Relaxed structures from a DFT study of La on Ga's site in GaAlAs2 (P-4m2)

They can include metastable forms and reference structures, such as a clean host or a free molecule. Learned potentials proposed many of the starting structures, and made any amorphous part.

A periodic cell (Al12As24Ga11La, charge +1, net moment 1 μB), relaxed in DD-RSH-CAM:
48
Lattice="-4.0142 -8.0284 -5.6691 4.0142 -8.0284 5.6691 -8.0284 4.0142 5.6691" pbc="T T T"
Al -6.127 -5.966 -2.785
Al -1.951 -10.162 -2.736
Al -1.951 -5.866 -2.745
As -6.022 -8.022 -1.459
As -2.024 -8.007 -1.534
As -1.985 -12.136 -1.354
As -6.006 -3.96 -1.402
As -1.972 -3.919 -1.336
Ga -3.996 -8.006 -0.064
Ga -8.03 -3.985 -0.073
Ga -4.006 -4.009 0.03
La -11.543 -4.034 0.653
As -3.973 -9.992 1.352
As 0.036 -9.951 1.432
As -8.09 -6.013 1.368
As -4.023 -6.033 1.4
As -8.096 -1.982 1.377
As -4.052 -1.991 1.408
As 0.023 -6.115 1.459
As -0.027 -13.522 1.734
As -0.048 -2.557 1.776
Al -5.99 -9.987 2.717
Al -2 -10.014 2.801
Al -6.053 -6.003 2.775
Al -2.022 -6.042 2.821
Al -6.07 -2.011 2.785
Al -2.14 -2.067 2.914
As -5.892 -12.025 3.994
As -6.007 -8.013 4.168
As -1.979 -8.037 4.231
As -6.032 -4.011 4.188
As -6.025 -0.005 4.186
As -2.058 -4.08 4.289
As 2.198 -8.047 4.363
Ga -4.013 -8.011 5.615
Ga 0.084 -8.047 5.592
Ga -7.972 -7.896 5.617
Ga -8.027 -4.008 5.606
Ga -7.975 -0.135 5.645
Ga -4.04 -0.012 5.631
Ga -4.066 -4.039 5.683
Ga -0.022 -4.016 5.679
As 0.006 -6.064 7.033
As -4.041 -6.051 7.079
As -4.031 -2.006 7.062
Al -1.996 -6.052 8.41
Al -5.984 -5.952 8.545
Al -5.976 -2.096 8.55

A periodic cell (Al12As24Ga11La), relaxed in DD-RSH-CAM:
48
Lattice="-4.0142 -8.0284 -5.6691 4.0142 -8.0284 5.6691 -8.0284 4.0142 5.6691" pbc="T T T"
Al -6.131 -5.973 -2.765
Al -2.03 -10.149 -2.735
Al -2.011 -5.86 -2.738
As -2.012 -7.996 -1.521
As -1.974 -12.12 -1.358
As -6.046 -8.023 -1.434
As -5.981 -3.967 -1.396
As -1.963 -3.927 -1.317
Ga -3.994 -7.987 -0.073
Ga -7.978 -3.977 -0.068
Ga -3.995 -4.008 0.049
Ga 0.032 -4.106 0.062
La -11.361 -4.004 0.452
As -3.956 -9.977 1.33
As 0.036 -9.96 1.432
As -8.128 -6.006 1.384
As -4.036 -6.034 1.425
As -8.13 -1.981 1.389
As -4.059 -1.992 1.434
As 0.018 -6.099 1.463
As -0.067 -13.658 1.706
As -0.097 -2.364 1.711
Al -5.975 -9.96 2.683
Al -1.995 -10.018 2.805
Al -6.08 -6.008 2.792
Al -2.02 -6.042 2.839
Al -6.092 -2.008 2.8
Al 2.032 -9.985 2.888
Al 2.038 -6.104 2.893
Al -2.136 -2.073 2.943
As -5.706 -12.041 3.838
As -6.037 -8.026 4.19
As -1.964 -8.045 4.236
As -6.05 -4.012 4.204
As -6.06 -0.001 4.215
As 2.22 -8.054 4.339
As -2.077 -4.079 4.307
Ga 0.121 -8.072 5.59
Ga -4.013 -8.021 5.607
Ga -8.045 -4.003 5.642
Ga -4.056 -0.005 5.642
Ga -7.996 -7.933 5.689
Ga -4.075 -4.053 5.696
Ga -0.019 -4.024 5.674
As 0.025 -6.087 7.012
As -4.054 -6.068 7.084
As -4.043 -2.006 7.067
Al -1.98 -6.103 8.37

A periodic cell (Al12As24Ga11La, charge -2), relaxed in DD-RSH-CAM:
48
Lattice="-4.0142 -8.0284 -5.6691 4.0142 -8.0284 5.6691 -8.0284 4.0142 5.6691" pbc="T T T"
Al -2.019 -10.071 -2.8
Al -6.08 -6.062 -2.703
Al -1.942 -5.958 -2.7
As -2.03 -12.114 -1.453
As -6.022 -8.096 -1.399
As -1.993 -8.036 -1.448
As -1.908 -3.931 -1.357
As -6.095 -4.008 -1.348
Ga -3.995 -4.016 -0.051
Ga -3.983 -8.042 -0.009
Ga -8.004 -8.075 0.056
Ga -8.085 -4.001 0.055
La -0.231 -15.394 0.282
As -0.014 -10.067 1.26
As -3.995 -10.06 1.386
As -3.995 -6.009 1.375
As -0.026 -5.979 1.362
As -8.058 -1.982 1.45
As -4.003 -2.045 1.428
As -8.041 -6.039 1.451
As 0.041 -1.985 1.468
As -0.008 -13.179 2.092
Al -5.975 -10.11 2.834
Al -1.97 -10.114 2.784
Al -2.006 -6.057 2.815
Al 1.94 -6.078 2.793
Al -5.987 -5.999 2.79
Al -6.015 -2.001 2.829
Al -1.962 -2.045 2.825
As 1.819 -8.136 4.02
As -5.948 -8.025 4.132
As -5.992 -12.097 4.214
As -2.02 -8.092 4.187
As -2.03 -4.059 4.232
As -6.02 -4.012 4.221
As -5.979 0 4.247
Ga -7.973 -8.101 5.516
Ga -0.013 -8.104 5.619
Ga -4 -8.039 5.633
Ga -8.027 -3.98 5.661
Ga -4.022 -4.039 5.674
Ga -0.006 -4.041 5.656
Ga -7.957 0.095 5.716
As 0.051 -6.081 7.042
As -3.987 -6.052 7.08
As -4.021 -2.059 7.139
Al -6.073 -6.12 8.373
Al -1.945 -6.037 8.486

A periodic cell (Al12As24Ga11La, charge -4), relaxed in DD-RSH-CAM:
48
Lattice="-4.0142 -8.0284 -5.6691 4.0142 -8.0284 5.6691 -8.0284 4.0142 5.6691" pbc="T T T"
Al -1.946 -10.043 -2.739
Al -6.081 -5.854 -2.715
Al -2.026 -5.919 -2.723
As -5.971 -8.004 -1.507
As -2.013 -12.064 -1.408
As -1.964 -7.984 -1.42
As -2.01 -3.844 -1.415
As -6.1 -3.888 -1.298
Ga -4.011 -12.013 0.039
Ga -7.951 -8.006 -0.032
Ga -3.974 -8.042 0.01
Ga -4.025 -4.006 0.027
Ga -8.123 -3.965 0.07
Ga -0.052 -8.085 0.19
As -0.178 -10.307 1.116
As -0.093 -5.913 1.296
As -3.976 -6.011 1.431
As -4.006 -10.026 1.458
As -8 -6.015 1.451
As -4.093 -2.12 1.537
As -8.077 -1.95 1.484
As 0.069 -2.159 1.602
As -0.018 -13.294 1.844
Al 1.781 -10.114 2.525
Al -1.902 -9.997 2.79
Al -6.008 -10.071 2.932
Al -1.959 -6.029 2.877
Al -5.973 -5.946 2.85
Al -6.081 -2.075 2.909
Al -2.022 -2.081 2.853
As 2.011 -8.026 3.588
As -5.811 -7.957 4.192
As -5.978 0.026 4.21
As -1.765 -8.045 4.282
As -2.049 -4.035 4.318
As -6.122 -12.058 4.358
As -6.092 -4.017 4.364
Ga -7.87 -9.072 4.973
Ga -8.017 0.109 5.61
Ga 0.39 -8.136 5.714
Ga -3.809 -8.012 5.653
Ga -4.055 -4.021 5.766
La 3.407 -7.695 6.018
As -4.008 -6.067 7.129
As 0.021 -5.983 7.084
As -3.976 -1.939 7.098
Al -6.113 -1.865 8.322
Al -1.955 -5.931 8.528

A periodic cell (Al12As24Ga11La, charge -3, net moment 1 μB), relaxed in DD-RSH-CAM:
48
Lattice="-4.0142 -8.0284 -5.6691 4.0142 -8.0284 5.6691 -8.0284 4.0142 5.6691" pbc="T T T"
La -4.594 -7.711 -5.196
Al -6.05 -5.872 -2.676
Al -2.008 -5.933 -2.728
As -5.969 -8.019 -1.468
As -1.987 -12.065 -1.394
As -1.96 -7.992 -1.427
As -1.982 -3.873 -1.408
As -6.102 -3.874 -1.313
Ga -3.984 -12.025 0.024
Ga -7.972 -8.031 -0.006
Ga -3.958 -8.038 0.011
Ga -8.135 -3.965 0.048
Ga -4.009 -3.973 -0.001
Ga -0.012 -8.069 0.125
As -0.115 -10.265 1.117
As -0.051 -5.948 1.317
As -3.994 -10.037 1.442
As -7.995 -6.013 1.432
As -3.982 -5.987 1.403
As -8.06 -1.958 1.475
As -3.982 -2.01 1.456
As 0.116 -2.195 1.613
As -0.008 -13.261 1.875
Al 1.798 -10.1 2.591
Al 1.927 -5.927 2.732
Al -1.891 -10.007 2.756
Al -5.976 -5.952 2.824
Al -1.973 -6.006 2.834
Al -6.014 -2.021 2.842
Al -5.984 -10.084 2.905
Al -9.938 -6.04 2.937
Al -1.96 -2.079 2.878
As 1.866 -8.054 3.815
As -5.88 -7.967 4.165
As -1.943 -8.03 4.234
As -5.974 0.02 4.215
As -6.145 -12.058 4.344
As -6.046 -3.988 4.286
As -2.032 -4.045 4.311
Ga -7.891 -9.119 4.997
Ga 0.129 -8.045 5.606
Ga -8.003 0.073 5.63
Ga -3.939 -8.001 5.671
Ga -4.043 -4.021 5.732
As -4.016 -6.036 7.141
As 0.061 -6.013 7.084
As -3.99 -1.98 7.122
Al -1.952 -5.949 8.533

A periodic cell (Al12As24Ga11La, charge -1, net moment 1 μB), relaxed in DD-RSH-CAM:
48
Lattice="-4.0142 -8.0284 -5.6691 4.0142 -8.0284 5.6691 -8.0284 4.0142 5.6691" pbc="T T T"
Al -6.044 -6.045 -2.764
As -2.005 -8.012 -1.46
As -2.018 -12.109 -1.429
As -6.01 -8.064 -1.415
As -6.026 -4.016 -1.379
As -1.925 -3.936 -1.369
Ga -7.991 -8.069 0.048
Ga -3.99 -8.029 -0.006
Ga -8.001 -4.026 0.037
Ga -3.98 -4.014 -0.012
La -0.231 -15.604 0.145
As -0.022 -9.956 1.323
As -3.988 -10.046 1.391
As -8.022 -6.042 1.447
As -4.009 -6.018 1.413
As -0.057 -5.954 1.365
As -8.021 -2.006 1.442
As -3.99 -2.036 1.443
As 0.055 -2.068 1.539
As 0.034 -13.365 1.855
Al -5.977 -10.106 2.812
Al -1.985 -10.079 2.814
Al -6.006 -6.032 2.821
Al -2.019 -6.046 2.838
Al 1.927 -6.028 2.754
Al -5.998 -2.018 2.839
Al -9.997 -6.059 2.883
Al -1.968 -2.047 2.859
Al -9.951 -1.921 2.925
As 1.698 -8.071 3.981
As -5.899 -12.104 4.19
As -6.011 -8.064 4.185
As -2.065 -8.071 4.222
As -6.023 -4.026 4.234
As -2.04 -4.057 4.261
As -5.972 -0.018 4.253
Ga -0.068 -8.095 5.643
Ga -8.015 -7.907 5.58
Ga -8.04 -3.931 5.649
Ga -4.039 -8.047 5.662
Ga -4.033 -4.058 5.691
Ga -0.008 -4.044 5.669
Ga -7.964 0.084 5.692
As 0.045 -6.075 7.048
As -3.989 -6.06 7.105
As -4.024 -2.06 7.13
Al -6.061 -6.083 8.405
Al -1.937 -6.064 8.492

A periodic cell (Al12As24Ga11La), relaxed in HSE06:
48
Lattice="-4.0142 -8.0284 -5.6691 4.0142 -8.0284 5.6691 -8.0284 4.0142 5.6691" pbc="T T T"
Al -6.118 -5.966 -2.765
Al -2.019 -10.143 -2.734
Al -2.009 -5.867 -2.736
As -2.007 -7.997 -1.501
As -1.979 -12.115 -1.357
As -6.049 -8.021 -1.434
As -5.983 -3.966 -1.384
As -1.965 -3.934 -1.315
Ga -3.999 -7.986 -0.072
Ga -7.979 -3.975 -0.061
Ga -3.994 -4.009 0.048
Ga 0.03 -4.097 0.061
La -11.401 -4.002 0.425
As -3.957 -9.977 1.321
As 0.031 -9.97 1.427
As 0.013 -6.091 1.445
As -8.118 -6.008 1.379
As -4.032 -6.034 1.421
As -8.121 -1.983 1.394
As -4.053 -1.992 1.427
As -0.056 -13.65 1.7
As -0.085 -2.366 1.714
Al -5.969 -9.962 2.686
Al -1.999 -10.022 2.806
Al -6.074 -6.013 2.795
Al -2.017 -6.041 2.839
Al -6.081 -2.006 2.804
Al 2.03 -9.996 2.878
Al 2.028 -6.094 2.883
Al -2.129 -2.075 2.94
As -5.696 -12.041 3.843
As -6.035 -8.03 4.2
As -1.978 -8.047 4.237
As -6.052 -4.014 4.208
As -6.055 0 4.225
As 2.177 -8.054 4.319
As -2.069 -4.077 4.31
Ga 0.1 -8.065 5.595
Ga -4.015 -8.023 5.615
Ga -4.052 -0.012 5.647
Ga -8.002 -7.933 5.686
Ga -8.038 -4.009 5.65
Ga -4.07 -4.048 5.689
Ga -0.016 -4.029 5.679
As 0.028 -6.087 7.021
As -4.051 -6.059 7.075
As -4.038 -2.011 7.07
Al -1.98 -6.101 8.374

A periodic cell (Al12As24Ga11La), relaxed in DD-RSH-CAM:
48
Lattice="-4.0142 -8.0284 -5.6691 4.0142 -8.0284 5.6691 -8.0284 4.0142 5.6691" pbc="T T T"
La -3.994 -8.006 -5.557
Al -6.054 -5.96 -2.754
As -1.974 -8.009 -1.464
As -1.983 -12.107 -1.392
As -5.995 -8.024 -1.432
As -5.994 -3.968 -1.362
As -1.959 -3.937 -1.359
Ga -8.001 -8.033 0.004
Ga -3.966 -8.004 -0.033
Ga -7.974 -3.99 0.044
Ga -3.976 -4.006 0.033
As -3.968 -10.005 1.369
As -0.022 -10.015 1.37
As -8.02 -6.028 1.434
As -4.003 -6.025 1.428
As -0.023 -6.035 1.382
As -3.993 -1.997 1.441
As -8.024 -1.98 1.451
As 0.032 -13.701 1.712
As 0.022 -2.32 1.703
Al -5.959 -10.009 2.766
Al -1.999 -10.038 2.827
Al -6.008 -6.025 2.836
Al -2.002 -6.025 2.837
Al -6.002 -2.002 2.844
Al -9.966 -6.079 2.923
Al -2.042 -2.066 2.926
Al -9.96 -1.915 2.933
As -5.749 -12.046 4.04
As 1.791 -8.044 4.032
As -6.024 -8.044 4.227
As -2.049 -8.037 4.229
As -6.009 -4.017 4.236
As -5.991 0.008 4.242
As -2.047 -4.065 4.304
Ga -0.039 -8.056 5.626
Ga -8.021 -7.995 5.662
Ga -4.031 -8.028 5.664
Ga -8.016 -4.006 5.656
Ga -4.037 -4.047 5.714
Ga 0.004 -4.022 5.672
Ga -7.988 -0.023 5.678
As 0.056 -6.063 7.048
As -4.01 -6.053 7.119
As -4.004 -2.012 7.098
Al -6.063 -6.06 8.439
Al -1.938 -6.061 8.444
Al -6.057 -1.988 8.439
